Relaxed surfaces of Mn5Ge4O18 (C2/m)

Miller indices refer to the conventional cell with roughly a = 40.1 Å, b = 2.9 Å, c = 4.4 Å, beta = 91.2°. A slab's termination, or an adsorbate's site, needn't be the most stable one. Unless it was free, the lattice is the bulk crystal's, which may come from another functional.

A (100) slab (4 Ge, 5 Mn and 18 O atoms, net moment 3 μB), relaxed in r2SCAN with the first 15 atoms held:
27
Lattice="2.8622 0 0 0 4.4212 0 0 0 33.8241" pbc="T T F"
O 0 2.547 11.548
Ge 1.431 1.692 12.4
O 0 0.84 13.26
O 1.431 3.049 13.75
Ge 0 3.904 14.609
O 1.431 0.336 15.459
O 0 2.546 15.958
Mn 1.431 1.682 16.816
O 0 0.8 17.653
O 1.431 2.978 18.173
Mn 0 3.893 18.976
O 1.431 0.294 19.905
O 0 2.799 20.529
Mn 1.431 3.622 21.458
O 0 0.115 22.261
O 0 2.273 7.01
Ge 1.431 1.767 7.995
O 0 0.692 8.761
O 1.431 2.992 9.35
Mn 0 3.898 10.182
O 1.431 0.35 11.021
O 1.431 2.311 22.819
Mn 0 1.419 23.637
O 1.431 0.508 24.466
O 0 2.631 25.07
Ge 1.431 3.71 25.829
O 0 4.225 26.811

A (910) slab (20 Ge, 25 Mn and 90 O atoms, net moment 15 μB), relaxed in r2SCAN:
135
Lattice="4.4212 0 0 -0.2656 23.8171 0 0 0 25.4794" pbc="T T F"
O 1.395 1.026 7.136
O 0.845 3.645 7.15
O 0.691 8.928 7.128
O 1.325 6.237 7.215
O 1.021 14.31 7.224
O 0.574 16.978 7.166
O 1.106 19.596 7.167
O 0.651 22.193 7.195
O 0.684 11.662 7.279
Mn 2.042 4.79 7.939
Mn 0.148 7.413 7.916
Mn -0.068 20.756 7.936
Ge 0.245 2.183 7.977
Mn 4.285 10.264 8.028
Mn 1.764 12.898 7.991
Ge -0.071 15.554 8.018
Ge 1.726 18.143 8.002
Ge 1.764 23.414 7.985
O 3.604 0.678 8.584
O 3.081 3.252 8.601
O 3.517 5.914 8.603
O 3.286 14.058 8.646
O 2.778 16.629 8.609
O 3.288 19.214 8.61
O 2.819 21.916 8.608
O 3.346 8.688 8.704
O 2.843 11.381 8.692
O 1.333 4.702 9.576
O 0.847 7.391 9.585
O 0.672 10.133 9.626
O 1.071 12.81 9.644
O 0.6 20.676 9.601
O 0.893 2.09 9.66
O 0.599 15.451 9.7
O 1.066 18.045 9.681
O 1.091 23.316 9.667
Mn -0.043 5.823 10.242
Ge 4.401 0.605 10.331
Mn 2.272 3.218 10.299
Mn 1.992 11.292 10.327
Ge 4.098 13.938 10.335
Mn 4.108 19.164 10.308
Ge 2.005 21.807 10.299
Mn 4.123 8.692 10.392
Ge 1.976 16.553 10.356
O 3.533 4.368 11.028
O 2.797 20.3 11.039
O 3.085 1.729 11.054
O 3.307 7.138 11.09
O 2.822 9.814 11.097
O 3.288 12.44 11.081
O 2.793 15.057 11.094
O 3.3 17.669 11.063
O 3.311 22.926 11.064
O 0.849 0.557 12.007
O 1.369 3.182 11.976
O 0.811 5.852 11.966
O 0.625 8.605 12.034
O 1.085 11.245 12.008
O 0.569 13.877 12.015
O 1.112 16.511 12.037
O 0.563 19.138 11.999
O 1.111 21.746 11.977
Mn 2.218 1.687 12.728
Mn 0.025 4.289 12.678
Ge 4.145 12.375 12.744
Mn 4.155 17.626 12.74
Ge 1.95 20.25 12.712
Ge 4.166 22.877 12.736
Mn 4.13 7.146 12.801
Mn 1.937 9.748 12.751
Ge 1.939 15.003 12.767
O 3.531 2.83 13.446
O 2.777 18.741 13.443
O 3.07 0.19 13.471
O 3.344 5.583 13.514
O 2.786 8.253 13.504
O 3.306 10.878 13.473
O 2.778 13.506 13.503
O 3.327 16.115 13.48
O 3.321 21.376 13.465
O 1.333 1.621 14.382
O 0.849 4.297 14.389
O 1.07 9.706 14.426
O 0.579 12.326 14.415
O 1.093 14.952 14.441
O 0.59 17.583 14.417
O 1.097 20.196 14.386
O 0.601 22.812 14.399
O 0.622 7.067 14.451
Mn 0.033 2.744 15.087
Ge 4.176 10.83 15.149
Ge 1.914 18.699 15.124
Ge -0.208 21.315 15.145
Mn 2.163 0.143 15.152
Mn 4.198 5.612 15.237
Mn 1.883 8.217 15.181
Ge 1.885 13.445 15.181
Mn 4.203 16.088 15.171
O 3.262 9.346 15.82
O 2.799 11.937 15.813
O 2.824 17.207 15.799
O 3.291 19.802 15.78
O 2.818 22.442 15.836
O 3.484 1.302 15.853
O 3.309 4.044 15.894
O 2.822 6.733 15.903
O 3.29 14.577 15.879
O 1.312 0.054 16.787
O 0.81 2.747 16.775
O 0.603 21.194 16.834
O 0.639 5.521 16.876
O 1.075 8.183 16.878
O 0.551 10.757 16.896
O 1.07 13.336 16.871
O 0.601 16.039 16.87
O 1.112 18.624 16.87
Mn 4.292 1.171 17.451
Mn 2.114 6.645 17.54
Ge 3.91 9.253 17.503
Ge 2.125 11.838 17.495
Mn 3.957 14.496 17.544
Ge 2.164 17.11 17.478
Ge 3.96 19.699 17.461
Mn 2.126 22.354 17.489
Mn 4.008 4.022 17.563
O 3.206 23.59 18.2
O 2.83 5.198 18.265
O 3.31 7.791 18.33
O 2.76 10.409 18.344
O 3.239 13.06 18.285
O 2.783 15.656 18.313
O 3.316 18.275 18.314
O 2.869 20.942 18.255
O 3.465 2.508 18.351

A (001) slab (12 Ge, 15 Mn and 54 O atoms, net moment 9 μB), relaxed in r2SCAN with the first 31 atoms held:
81
Lattice="2.8622 0 0 1.4311 20.0358 0 0 0 27.2293" pbc="T T F"
O 1.431 14.377 11.248
O 1.431 18.787 11.19
O 1.431 0.962 11.638
O 1.431 5.365 11.578
O 1.431 9.811 11.561
O 2.862 12.168 11.709
O 2.862 16.592 11.721
Ge 2.862 4.526 12.442
Mn 2.862 8.892 12.396
Mn 2.862 0.117 12.515
Mn 1.431 11.378 12.634
Ge 1.431 15.744 12.587
O 1.431 3.678 13.308
O 1.431 8.102 13.321
O 2.862 19.308 13.391
O 2.862 10.459 13.468
O 2.862 14.906 13.452
O 2.862 1.483 13.84
O 2.862 5.893 13.782
O 1.431 12.718 13.945
O 1.431 17.112 13.926
Mn 1.431 6.762 14.634
Ge 1.431 2.346 14.684
Mn 2.862 13.567 14.816
Ge 2.862 17.983 14.767
O 2.862 3.217 15.524
O 2.862 7.611 15.505
O 1.431 18.845 15.61
O 1.431 14.436 15.668
O 1.431 5.423 15.998
O 1.431 9.869 15.982
O 1.431 5.054 7.044
O 1.431 9.689 7.137
O 1.431 0.732 7.223
O 2.862 16.295 7.189
O 2.862 12.103 7.289
Ge 2.862 4.537 8.028
Mn 2.862 0.11 8.144
Mn 2.862 8.933 8.077
Mn 1.431 11.407 8.138
Ge 1.431 15.778 8.175
O 1.431 3.489 8.827
O 1.431 7.938 8.799
O 2.862 19.118 8.912
O 2.862 14.742 8.964
O 2.862 10.369 9.08
O 2.862 5.8 9.363
O 2.862 1.364 9.462
O 1.431 12.636 9.528
O 1.431 17.01 9.537
Mn 1.431 6.696 10.205
Ge 1.431 2.285 10.267
Ge 2.862 17.931 10.345
Mn 2.862 13.51 10.371
O 2.862 7.558 11.044
O 2.862 3.162 11.09
O 1.431 1.036 16.091
O 2.862 12.246 16.167
O 2.862 16.644 16.15
Mn 2.862 8.97 16.805
Ge 2.862 4.612 16.871
Mn 2.862 0.181 16.953
Ge 1.431 15.806 16.999
Mn 1.431 11.449 17.097
O 1.431 3.692 17.701
O 1.431 8.169 17.74
O 2.862 14.892 17.832
O 2.862 19.325 17.8
O 2.862 10.496 17.907
O 2.862 5.844 18.25
O 2.862 1.417 18.351
O 1.431 17.033 18.406
O 1.431 12.663 18.472
Mn 1.431 6.893 19.014
Ge 1.431 2.507 19.093
Mn 2.862 13.712 19.204
Ge 2.862 18.117 19.176
O 2.862 7.484 19.948
O 2.862 3.037 20.065
O 1.431 14.353 20.111
O 1.431 18.638 20.152
